Relaxed surfaces of NiSn (C2/m)

Miller indices refer to the conventional cell with roughly a = 12.4 Å, b = 4.1 Å, c = 5.2 Å, beta = 103.6°. A slab's termination, or an adsorbate's site, needn't be the most stable one. Unless it was free, the lattice is the bulk crystal's, which may come from another functional.

A (100) slab (12 Ni and 12 Sn atoms), relaxed in r2SCAN with the first 11 atoms held:
24
Lattice="4.0953 0 0 0 5.179 0 0 0 31.5198" pbc="T T F"
Sn 0 5.16 12.031
Sn 2.048 2.424 13.314
Ni 2.048 5.013 13.676
Ni 0 1.287 14.665
Sn 0 3.876 15.026
Sn 2.048 1.14 16.31
Ni 0 2.474 17.258
Ni 0 5.063 17.258
Sn 2.048 3.808 18.205
Sn 0 1.072 19.489
Ni 0 3.66 19.85
Sn 0 3.657 7.067
Ni 0 1.176 7.83
Ni 2.048 2.624 8.612
Sn 2.048 0.015 8.77
Sn 0 2.508 10.16
Ni 2.048 1.214 11.081
Ni 2.048 3.826 11.112
Ni 2.048 5.09 20.785
Sn 2.048 2.518 21.192
Sn 0 4.893 22.554
Ni 2.048 1.098 23.283
Ni 2.048 3.639 23.423
Sn 0 2.308 24.328

A (510) slab (20 Ni and 20 Sn atoms), relaxed in r2SCAN:
40
Lattice="5.179 0 0 -1.3526 11.9561 0 0 0 23.2317" pbc="T T F"
Sn 2.351 6.204 7.008
Sn 0.181 3.737 7.238
Sn 3.915 8.738 7.445
Ni 1.288 1.453 7.49
Ni 1.324 8.679 7.491
Sn 1.317 11.264 7.468
Ni 3.899 1.558 7.648
Ni -0.164 6.303 7.607
Sn 0.064 0.197 9.257
Sn 2.414 2.671 9.323
Ni -0.05 9.908 9.388
Ni 1.259 5.072 9.539
Ni 2.532 9.911 9.476
Sn 3.839 5.296 9.651
Ni -0.177 2.857 9.802
Sn 1.188 7.644 9.751
Sn 3.861 8.64 11.29
Sn 1.1 11.044 11.348
Ni 1.269 1.52 11.531
Ni -0.116 6.377 11.616
Ni 2.474 6.377 11.616
Ni 3.678 11.235 11.7
Sn 3.848 1.711 11.884
Sn 1.087 4.115 11.941
Ni -0.055 9.897 13.43
Sn 3.76 5.11 13.48
Sn 1.109 7.458 13.58
Ni 3.688 7.682 13.692
Ni -0.182 2.847 13.843
Ni 2.415 2.844 13.755
Sn 2.533 10.083 13.909
Sn 1.057 0.602 13.975
Ni -0.068 6.451 15.624
Ni 1.049 11.197 15.584
Ni 3.624 4.075 15.741
Ni 3.659 11.302 15.742
Sn 3.63 1.491 15.763
Sn 1.033 4.017 15.787
Sn -0.412 9.017 15.993
Sn 2.596 6.551 16.223

A (010) slab (20 Ni and 20 Sn atoms), relaxed in r2SCAN:
40
Lattice="5.179 0 0 2.4737 12.3489 0 0 0 22.4707" pbc="T T F"
Sn 3.865 2.169 6.853
Sn 3.788 10.18 6.853
Sn 2.411 5.064 7.052
Sn 5.242 7.285 7.052
Ni 2.589 0 7.222
Ni 0 0 7.273
Ni 1.283 2.411 7.266
Ni 6.37 9.937 7.266
Sn 5.187 3.933 9.019
Sn 2.466 8.416 9.019
Ni 3.826 6.174 9.082
Sn 1.345 0.938 9.234
Ni 1.237 6.174 9.158
Sn 6.307 11.411 9.234
Ni 2.601 3.645 9.288
Ni 5.052 8.704 9.288
Ni 0 0 11.235
Ni 2.589 0 11.235
Sn 3.789 2.269 11.235
Ni 1.173 2.591 11.235
Sn 2.503 5.302 11.235
Sn 5.15 7.047 11.235
Ni 6.479 9.758 11.235
Sn 3.864 10.08 11.235
Sn 1.345 0.938 13.237
Ni 2.601 3.645 13.183
Ni 5.052 8.704 13.183
Sn 6.307 11.411 13.237
Ni 1.237 6.174 13.313
Ni 3.826 6.174 13.389
Sn 5.187 3.933 13.452
Sn 2.466 8.416 13.452
Ni 0 0 15.198
Ni 2.589 0 15.248
Ni 1.283 2.411 15.205
Ni 6.37 9.937 15.205
Sn 2.411 5.064 15.419
Sn 5.242 7.285 15.419
Sn 3.865 2.169 15.618
Sn 3.788 10.18 15.618

A (31-2) slab (20 Ni and 20 Sn atoms), relaxed in r2SCAN:
40
Lattice="7.547 0 0 2.699 8.3908 0 0 0 23.1101" pbc="T T F"
Sn 3.734 0.082 7.105
Sn 5.922 3.48 7.066
Ni 6.151 0.87 7.454
Sn 1.104 1.541 7.539
Ni 8.504 4.193 7.527
Sn 9.245 6.671 7.464
Ni 3.764 5.061 7.618
Ni 6.558 5.887 7.677
Sn 4.697 6.801 9.144
Sn 2.683 3.477 9.239
Ni 7.563 7.598 9.401
Ni 10.216 8.388 9.407
Ni 5.097 4.209 9.56
Ni 2.737 0.84 9.671
Sn 5.479 1.696 9.696
Sn 7.523 4.893 9.77
Sn 0.853 1.66 11.225
Sn 9.142 6.89 11.301
Ni 3.744 2.577 11.46
Ni 6.436 3.356 11.555
Ni 4.012 7.551 11.555
Ni 1.581 4.135 11.65
Sn 6.429 8.212 11.809
Sn 4.472 5.051 11.885
Sn 5.349 1.819 13.34
Sn 7.393 5.016 13.414
Ni 2.587 5.871 13.439
Ni 7.774 2.502 13.55
Ni 5.355 6.714 13.704
Ni 8.007 7.504 13.709
Sn 2.642 3.234 13.871
Sn 3.327 8.302 13.966
Ni 6.313 0.824 15.433
Ni 1.561 1.651 15.492
Sn 3.627 0.04 15.646
Ni 4.368 2.518 15.583
Sn 4.221 5.17 15.571
Ni 6.721 5.841 15.656
Sn 6.95 3.232 16.044
Sn 9.138 6.63 16.005

A (31-1) slab (32 Ni and 32 Sn atoms), relaxed in r2SCAN:
64
Lattice="7.547 0 0 -3.0292 12.853 0 0 0 25.0805" pbc="T T F"
Ni 7.465 0.222 7.698
Sn 2.286 4.303 7.945
Sn 0.702 10.732 7.872
Sn 6.371 2.395 8.114
Sn 4.85 8.738 8.141
Ni 4.816 0.311 8.167
Ni 3.186 6.769 8.198
Sn 2.227 0.721 8.459
Ni -1.714 11.102 8.506
Ni -0.123 4.657 8.577
Sn 0.594 7.107 8.578
Sn 5.009 5.127 8.923
Ni 3.856 2.58 9.12
Sn 3.366 11.358 9.079
Ni 2.236 8.98 9.182
Ni -0.466 9.239 9.746
Ni 1.112 2.844 9.813
Sn 4.884 0.728 10.66
Ni 5.941 3.22 10.661
Sn 3.368 7.153 10.672
Ni 4.456 9.619 10.685
Sn 0.225 5.05 11.011
Sn -1.311 11.51 10.953
Ni 2.431 1.12 11.152
Ni 0.913 7.532 11.212
Sn 3.155 3.601 11.347
Sn 1.505 10.03 11.364
Sn 0.01 1.478 11.738
Ni 4.994 5.425 11.744
Sn -1.505 7.911 11.748
Ni 3.405 11.814 11.775
Ni 2.246 5.724 12.538
Ni 0.684 12.189 12.543
Sn 5.949 3.582 13.342
Ni -0.475 6.1 13.305
Sn 4.435 10.002 13.333
Ni -2.063 12.489 13.336
Sn 2.804 1.459 13.734
Sn 1.425 7.883 13.717
Ni 3.528 3.941 13.929
Ni 2.017 10.382 13.869
Sn 5.734 0.011 14.069
Sn 4.241 6.403 14.127
Ni 0.018 1.84 14.42
Sn 1.075 4.332 14.42
Ni -1.525 8.294 14.396
Sn -0.438 10.76 14.409
Ni 4.847 2.217 15.267
Ni 3.396 8.674 15.335
Ni 0.694 8.933 15.899
Ni 2.103 2.48 15.961
Sn -0.436 6.556 16.001
Sn -2.079 12.786 16.157
Ni 6.082 0.403 16.503
Sn 2.337 10.806 16.503
Sn 3.733 4.339 16.621
Ni 4.644 6.811 16.574
Ni 1.143 4.749 16.914
Sn -1.92 9.175 16.94
Ni -0.256 11.144 16.883
Sn -0.412 2.665 16.967
Sn 3.674 0.757 17.136
Sn 2.228 7.181 17.208
Ni 6.041 4.838 17.383

A (110) slab (12 Ni and 12 Sn atoms), relaxed in r2SCAN:
24
Lattice="5.179 0 0 -1.3526 6.5051 0 0 0 25.3448" pbc="T T F"
Sn 1.493 0.418 7.204
Sn -0.011 3.196 7.795
Ni 2.579 2.843 8.126
Ni 1.302 5.154 8.741
Ni 3.866 5.228 8.765
Sn 3.86 0.847 9.257
Ni 1.272 1.145 9.741
Sn 2.525 3.675 10.453
Sn 0.015 5.418 10.961
Sn 0.025 1.787 11.943
Ni 2.626 1.553 11.96
Ni 1.237 3.927 12.672
Ni 3.826 3.927 12.672
Sn 2.449 6.067 13.402
Ni -0.152 6.301 13.385
Sn 2.459 2.435 14.384
Sn -0.051 4.179 14.892
Ni 2.555 0.204 15.604
Sn -0.034 0.501 16.087
Ni 3.786 2.626 16.58
Ni 1.172 2.7 16.604
Ni -0.106 5.011 17.219
Sn 2.485 4.657 17.549
Sn 2.333 0.93 18.141

A (20-1) slab (12 Ni and 12 Sn atoms), relaxed in r2SCAN with the first 8 atoms held:
24
Lattice="4.0953 0 0 2.0477 7.2639 0 0 0 26.0862" pbc="T T F"
Sn 4.095 6.044 11.542
Ni 2.048 1.707 11.82
Ni 2.048 4.536 12.177
Ni 4.095 0.1 12.534
Sn 4.095 3.028 12.812
Sn 2.048 0.65 14.212
Ni 2.048 3.172 14.378
Sn 2.048 5.694 14.544
Sn 2.048 1.708 7.151
Ni 2.048 4.349 7.669
Ni 4.095 0.146 7.821
Sn 4.095 5.754 8.078
Ni 4.095 2.848 8.215
Sn 2.048 3.378 9.905
Ni 2.048 5.898 9.915
Sn 4.095 1.14 10.142
Sn 4.095 3.331 16.037
Ni 4.095 6.236 16.204
Ni 2.048 1.779 16.54
Ni 2.048 4.645 16.897
Sn 4.095 0.207 17.312
Ni 2.048 0.439 18.667
Sn 4.095 5.196 18.764
Sn 2.048 2.94 18.93
